Relaxed structures: R-3 CaMgC2O6(10-11) on P3221 SiO2(10-10)

2 cells of CaMgC2O6(10-11) on 2 of SiO2(10-10), with [1-210] along [1-210]; the film is strained by +1.6% and −1.1% in the plane and +0.2% along its normal. The learned potential PET-MAD placed the film on the substrate, for up to three pairs of terminations. DFT then relaxed up to 6 Å on each side of the interface, with the rest of the substrate held and the rest of the film rigid, and the same atoms of each slab alone.

The interface (20 C, 10 Ca, 10 Mg, 120 O and 30 Si atoms), relaxed in r2SCAN+rVV10:
190
Lattice="4.874 0 0 0 10.7655 0 0 0 56" pbc="T T F"
O 4.473 4.505 6.994
O 4.473 9.888 6.994
Si 4.843 3.753 8.245
Si 4.843 9.136 8.245
O 4.135 2.419 8.787
O 4.135 7.802 8.787
O 1.075 4.196 9.341
O 1.075 9.578 9.341
O 2.128 1.178 9.931
O 2.128 6.56 9.931
Si 3.595 1.794 10.177
Si 3.595 7.177 10.177
Si 1.16 5.38 10.453
Si 1.16 10.763 10.453
O 4.555 0.599 10.684
O 4.555 5.982 10.684
O 3.562 2.972 11.28
O 3.562 8.355 11.28
O 1.696 4.76 11.836
O 1.696 10.143 11.836
Si 2.619 3.579 12.44
Si 2.619 8.961 12.44
O 1.676 2.396 13.004
O 1.676 7.778 13.004
O 3.544 4.193 13.605
O 3.544 9.575 13.605
O 4.529 1.19 14.173
O 4.529 6.573 14.173
Si 1.132 1.794 14.399
Si 1.132 7.177 14.399
Si 3.569 0 14.699
Si 3.569 5.383 14.699
O 2.092 0.604 14.925
O 2.092 5.987 14.925
O 1.107 2.984 15.493
O 1.107 8.367 15.493
O 4.112 4.779 16.091
O 4.112 10.161 16.091
Si 0.173 3.588 16.659
Si 0.173 8.971 16.659
O 4.112 2.398 17.228
O 4.112 7.781 17.228
O 1.107 4.193 17.826
O 1.107 9.575 17.826
O 2.092 1.19 18.394
O 2.092 6.573 18.394
Si 3.569 1.794 18.62
Si 3.569 7.177 18.62
Si 1.132 0 18.92
Si 1.132 5.383 18.92
O 4.529 0.604 19.146
O 4.529 5.987 19.146
O 3.544 2.984 19.714
O 3.544 8.367 19.714
O 1.675 4.779 20.312
O 1.675 10.161 20.312
Si 2.61 3.588 20.88
Si 2.61 8.971 20.88
O 1.675 2.398 21.449
O 1.675 7.781 21.449
O 3.544 4.193 22.047
O 3.544 9.575 22.047
O 4.529 1.19 22.615
O 4.529 6.573 22.615
Si 1.132 1.794 22.841
Si 1.132 7.177 22.841
Si 3.573 0.001 23.14
Si 3.581 5.381 23.134
O 2.087 0.591 23.362
O 2.107 5.994 23.362
O 1.159 2.996 23.915
O 1.007 8.267 24.032
O 4.188 4.812 24.508
O 4.151 10.186 24.523
Si 0.264 3.642 25.087
Si 0.204 9.044 25.191
O 4.191 2.481 25.674
O 1.37 9.755 26.098
O 1.262 4.235 26.218
O 4.107 8.216 26.176
O 1.959 6.74 26.717
O 2.149 1.468 26.887
Si 1.246 0.188 27.146
Si 3.704 1.955 27.119
Si 1.04 5.496 27.195
O 4.361 5.855 27.188
O 4.532 0.496 27.321
Si 3.438 7.182 27.255
O 3.966 2.866 28.348
O 1.735 10.329 28.636
O 1.496 5.141 28.742
O 3.376 7.773 28.732
Ca 4.088 9.806 29.196
C 1.687 0.418 29.799
C 0.914 5.565 29.884
O 0.592 0.973 29.955
Mg 4.87 2.98 30.027
O 4.575 5.279 30.094
O 2.724 0.414 30.466
O 1.623 6.133 30.732
Mg 3.322 7.103 30.758
O 4.82 8.516 30.846
O 1.713 3.362 31.001
O 3.852 3.107 31.648
O 2.001 8.654 31.704
C 2.616 3.302 31.906
C 0.734 8.65 31.881
O 3.603 6.364 32.666
O 1.026 0.675 32.769
Ca 0.468 4.847 32.81
Ca 3.093 10.366 32.93
O 0.18 8.823 33.011
O 2.291 3.515 33.131
C 3.048 6.611 33.811
C 0.583 1.145 33.855
O 1.773 6.603 33.928
O 4.176 1.284 34.023
O 1.372 1.428 34.837
O 3.809 6.811 34.837
Mg 3.017 2.716 34.865
O 4.66 4.006 34.894
Mg 0.58 8.099 34.865
O 2.223 9.389 34.894
O 1.851 4.203 35.74
O 4.288 9.585 35.74
C 0.569 4.22 35.898
C 3.006 9.603 35.898
O 3.541 1.991 36.708
O 1.103 7.374 36.708
Ca 0.577 0.548 36.88
Ca 3.014 5.931 36.88
O 0.06 4.499 37.052
O 2.497 9.881 37.052
C 3.028 2.267 37.858
C 0.591 7.649 37.858
O 1.748 2.278 38.015
O 4.185 7.66 38.015
O 3.809 2.474 38.864
Mg 0.58 3.763 38.892
O 2.223 5.053 38.921
O 1.372 7.857 38.864
Mg 3.017 9.145 38.892
O 4.66 10.435 38.921
O 4.288 5.249 39.767
O 1.851 10.632 39.767
C 3.006 5.267 39.925
C 0.569 10.649 39.925
O 1.103 3.038 40.734
O 3.541 8.421 40.734
Ca 3.014 1.595 40.907
Ca 0.577 6.978 40.907
O 0.06 0.162 41.078
O 2.497 5.545 41.078
C 0.591 3.313 41.885
C 3.028 8.696 41.885
O 4.185 3.324 42.041
O 1.748 8.707 42.041
O 2.223 0.716 42.948
O 1.372 3.521 42.891
Mg 3.017 4.809 42.919
O 4.66 6.099 42.948
O 3.809 8.904 42.891
Mg 0.58 10.192 42.919
O 4.271 0.857 43.837
O 1.84 6.275 43.8
C 0.567 6.313 43.941
C 2.993 0.881 43.972
O 1.08 9.323 44.638
O 3.53 3.986 44.722
Ca 0.595 2.644 44.984
Ca 3.016 7.987 44.964
O 2.46 1.108 45.12
O 0.073 6.612 45.096
C 0.734 9.517 45.844
C 3.108 4.285 45.91
O 1.84 4.303 46.116
O 4.373 9.512 46.203
O 1.662 9.615 46.727
O 3.935 4.48 46.843
Mg 0.626 5.715 46.825
O 4.801 1.567 46.892
Mg 3.125 0.42 46.959
O 2.303 6.917 47.201
C 0.481 1.001 47.916
O 4.416 6.997 47.97
C 3.164 7.327 48.071
O 1.713 1.121 48.182
O 4.574 0.221 48.605
Ca 0.622 8.913 48.658
O 2.837 8.139 49.001

The strained slab of R-3 CaMgC2O6(10-11) alone (20 C, 10 Ca, 10 Mg and 60 O atoms), relaxed in r2SCAN+rVV10:
100
Lattice="4.874 0 0 0 10.7655 0 0 0 33.6" pbc="T T F"
O 3.201 10.131 6.716
Ca 0.555 9.371 7.015
O 1.471 7.313 7.106
O 4.329 6.407 7.504
C 2.873 0.181 7.644
O 1.618 0.505 7.745
C 0.682 6.522 7.78
O 3.73 0.601 8.511
Mg 2.913 7.117 8.725
O 2.099 3.038 8.846
O 1.235 5.942 8.796
Mg 0.533 1.8 8.872
O 4.392 8.677 8.954
O 1.679 8.774 9.505
O 4.207 3.236 9.566
C 2.925 3.256 9.77
C 0.437 8.775 9.85
O 1.085 0.906 10.604
O 3.575 6.42 10.566
Ca 0.562 4.891 10.722
Ca 3.022 10.308 10.735
O 2.506 3.554 10.966
O 0.08 8.976 11.054
C 3.047 6.646 11.72
C 0.591 1.215 11.757
O 1.768 6.669 11.85
O 4.189 1.252 11.896
O 1.375 1.434 12.747
O 3.812 6.817 12.747
Mg 3.02 2.722 12.775
O 4.663 4.012 12.804
Mg 0.583 8.105 12.775
O 2.226 9.395 12.804
O 1.854 4.209 13.65
O 4.291 9.591 13.65
C 0.572 4.226 13.808
C 3.009 9.609 13.808
O 3.544 1.997 14.617
O 1.107 7.38 14.617
Ca 0.581 0.554 14.79
Ca 3.018 5.937 14.79
O 0.063 4.505 14.961
O 2.5 9.887 14.961
C 3.031 2.273 15.768
C 0.594 7.656 15.768
O 1.751 2.284 15.925
O 4.188 7.666 15.925
O 3.812 2.481 16.774
Mg 0.583 3.769 16.802
O 2.226 5.059 16.831
O 1.375 7.863 16.774
Mg 3.02 9.152 16.802
O 4.663 10.441 16.831
O 4.291 5.255 17.677
O 1.854 10.638 17.677
C 3.009 5.273 17.834
C 0.572 10.655 17.834
O 1.107 3.044 18.644
O 3.544 8.427 18.644
Ca 3.018 1.601 18.817
Ca 0.581 6.984 18.817
O 0.063 0.169 18.988
O 2.5 5.551 18.988
C 0.594 3.32 19.795
C 3.031 8.702 19.795
O 4.188 3.33 19.951
O 1.751 8.713 19.951
O 1.375 3.527 20.8
Mg 3.02 4.815 20.829
O 3.812 8.91 20.8
Mg 0.583 10.198 20.829
O 2.226 0.723 20.858
O 4.663 6.105 20.858
O 4.274 0.863 21.747
O 1.843 6.281 21.71
C 2.996 0.887 21.882
C 0.57 6.319 21.851
O 1.083 9.329 22.547
O 3.533 3.992 22.632
Ca 0.598 2.651 22.894
Ca 3.019 7.993 22.874
O 2.463 1.114 23.03
O 0.076 6.618 23.006
C 3.111 4.291 23.82
C 0.737 9.523 23.754
O 1.843 4.309 24.025
O 4.376 9.518 24.113
O 1.665 9.621 24.637
Mg 0.629 5.722 24.735
O 4.804 1.573 24.802
O 3.938 4.486 24.753
Mg 3.128 0.426 24.869
O 2.307 6.923 25.111
C 0.484 1.007 25.826
O 4.419 7.003 25.88
C 3.167 7.334 25.981
O 1.716 1.127 26.092
O 4.577 0.228 26.515
Ca 0.625 8.919 26.567
O 2.84 8.145 26.911

The interface (20 C, 10 Ca, 10 Mg, 120 O and 30 Si atoms), relaxed in r2SCAN+rVV10:
190
Lattice="4.874 0 0 0 10.7655 0 0 0 56" pbc="T T F"
O 0.984 3.945 7.415
O 0.984 9.328 7.415
O 2.753 0.761 7.654
O 2.753 6.143 7.654
Si 1.468 5.165 8.204
Si 1.468 10.547 8.204
Si 3.839 1.584 8.422
Si 3.839 6.967 8.422
O 0.406 1.032 8.511
O 0.406 6.415 8.511
O 3.558 2.802 9.367
O 3.558 8.185 9.367
O 1.97 4.863 9.769
O 1.97 10.246 9.769
Si 2.636 3.586 10.464
Si 2.636 8.969 10.464
O 1.626 2.47 11.039
O 1.626 7.852 11.039
O 3.572 4.16 11.65
O 3.572 9.543 11.65
O 4.532 1.18 12.174
O 4.532 6.563 12.174
Si 1.129 1.802 12.418
Si 1.129 7.185 12.418
Si 3.569 0 12.719
Si 3.569 5.383 12.719
O 2.092 0.604 12.945
O 2.092 5.987 12.945
O 1.107 2.984 13.513
O 1.107 8.367 13.513
O 4.112 4.779 14.111
O 4.112 10.161 14.111
Si 0.173 3.588 14.68
Si 0.173 8.971 14.68
O 4.112 2.398 15.248
O 4.112 7.781 15.248
O 1.107 4.193 15.846
O 1.107 9.575 15.846
O 2.092 1.19 16.414
O 2.092 6.573 16.414
Si 3.569 1.794 16.64
Si 3.569 7.177 16.64
Si 1.132 0 16.94
Si 1.132 5.383 16.94
O 4.529 0.604 17.166
O 4.529 5.987 17.166
O 3.544 2.984 17.735
O 3.544 8.367 17.735
O 1.675 4.779 18.332
O 1.675 10.161 18.332
Si 2.61 3.588 18.901
Si 2.61 8.971 18.901
O 1.675 2.398 19.469
O 1.675 7.781 19.469
O 3.544 4.193 20.067
O 3.544 9.575 20.067
O 4.529 1.19 20.635
O 4.529 6.573 20.635
Si 1.132 1.794 20.861
Si 1.132 7.177 20.861
Si 3.569 0 21.161
Si 3.569 5.383 21.161
O 2.092 0.604 21.387
O 2.092 5.987 21.387
O 1.107 2.984 21.956
O 1.107 8.367 21.956
O 4.123 4.78 22.549
O 4.15 10.197 22.549
Si 0.254 3.66 23.138
Si 0.174 8.986 23.12
O 4.049 7.813 23.634
O 4.275 2.597 23.982
O 1.34 4.374 24.107
O 1.065 9.52 24.343
O 2.479 0.878 24.698
O 2.067 6.77 25.043
Si 3.621 7.225 25.069
Si 3.73 1.74 25.238
Si 1.165 5.449 25.28
O 4.496 5.905 25.417
Si 1.391 10.686 25.419
O 0.056 0.78 25.761
O 3.929 8.302 26.224
O 3.152 2.697 26.406
O 1.529 4.817 26.716
O 2.073 10.042 26.735
Si 2.249 3.51 27.469
Si 3.176 9.093 27.453
O 4.42 9.959 28.12
O 3.441 4.433 28.233
O 1.245 2.863 28.452
O 2.655 7.999 28.496
Ca 1.016 6.426 28.614
C 0.041 10.102 29.373
C 3.413 4.834 29.486
O 1.266 10.249 29.519
O 4.54 5.116 29.965
O 2.316 4.985 30.105
Mg 0.613 3.225 30.289
O 4.094 10.079 30.338
O 3.704 2.34 30.492
O 0.865 7.651 30.47
Mg 2.538 8.817 30.453
O 1.674 1.964 31.342
O 3.759 7.378 31.429
C 2.961 1.981 31.456
C 0.159 7.33 31.505
Ca 0.39 0.228 32.349
O 4.839 4.164 32.283
O 2.228 9.577 32.293
Ca 2.809 5.521 32.493
O 3.455 1.612 32.593
O 0.766 6.949 32.567
C 0.409 3.849 33.436
C 2.792 9.266 33.409
O 4.07 9.247 33.524
O 1.687 3.818 33.632
Mg 2.831 2.342 34.447
O 4.477 3.63 34.418
Mg 0.394 7.725 34.447
O 2.04 9.013 34.418
O 1.189 1.052 34.475
O 3.626 6.435 34.475
O 3.998 0.856 35.322
O 1.561 6.238 35.322
C 0.405 0.838 35.479
C 2.842 6.221 35.479
O 2.308 3.067 36.289
O 4.745 8.45 36.289
Ca 0.397 4.51 36.461
Ca 2.834 9.893 36.461
O 0.915 0.56 36.633
O 3.352 5.942 36.633
C 2.821 2.791 37.44
C 0.384 8.174 37.44
O 4.1 2.781 37.596
O 1.663 8.163 37.596
O 2.04 2.584 38.445
O 4.477 7.966 38.445
O 3.626 0.006 38.502
Mg 0.394 1.296 38.474
O 1.189 5.388 38.502
Mg 2.831 6.678 38.474
O 3.998 5.192 39.349
O 1.561 10.574 39.349
C 0.405 5.174 39.506
C 2.842 10.557 39.506
O 4.745 2.021 40.316
O 2.308 7.403 40.316
Ca 2.834 3.463 40.488
Ca 0.397 8.846 40.488
O 0.915 4.896 40.66
O 3.352 10.278 40.66
C 0.384 1.745 41.467
C 2.821 7.128 41.467
O 1.663 1.734 41.623
O 4.1 7.117 41.623
Mg 2.831 0.249 42.501
O 4.477 1.537 42.472
O 3.626 4.342 42.529
Mg 0.394 5.632 42.501
O 2.04 6.92 42.472
O 1.189 9.725 42.529
O 1.578 4.201 43.418
O 4.009 9.549 43.382
C 0.407 9.511 43.523
C 2.856 4.177 43.554
O 4.769 6.5 44.219
O 2.318 1.072 44.303
Ca 2.833 7.837 44.545
Ca 0.379 2.414 44.566
O 3.388 3.95 44.701
O 0.901 9.212 44.677
C 0.241 6.306 45.426
C 2.741 0.773 45.491
O 4.008 0.756 45.697
O 1.475 6.312 45.785
O 4.186 6.209 46.308
O 1.914 0.578 46.424
Mg 0.348 10.108 46.406
O 1.048 3.491 46.474
Mg 2.724 4.638 46.541
O 3.545 8.907 46.782
C 0.493 4.058 47.498
O 1.432 8.826 47.551
C 2.684 8.496 47.653
O 4.135 3.938 47.764
O 1.274 4.837 48.186
Ca 0.352 6.911 48.239
O 3.011 7.685 48.582
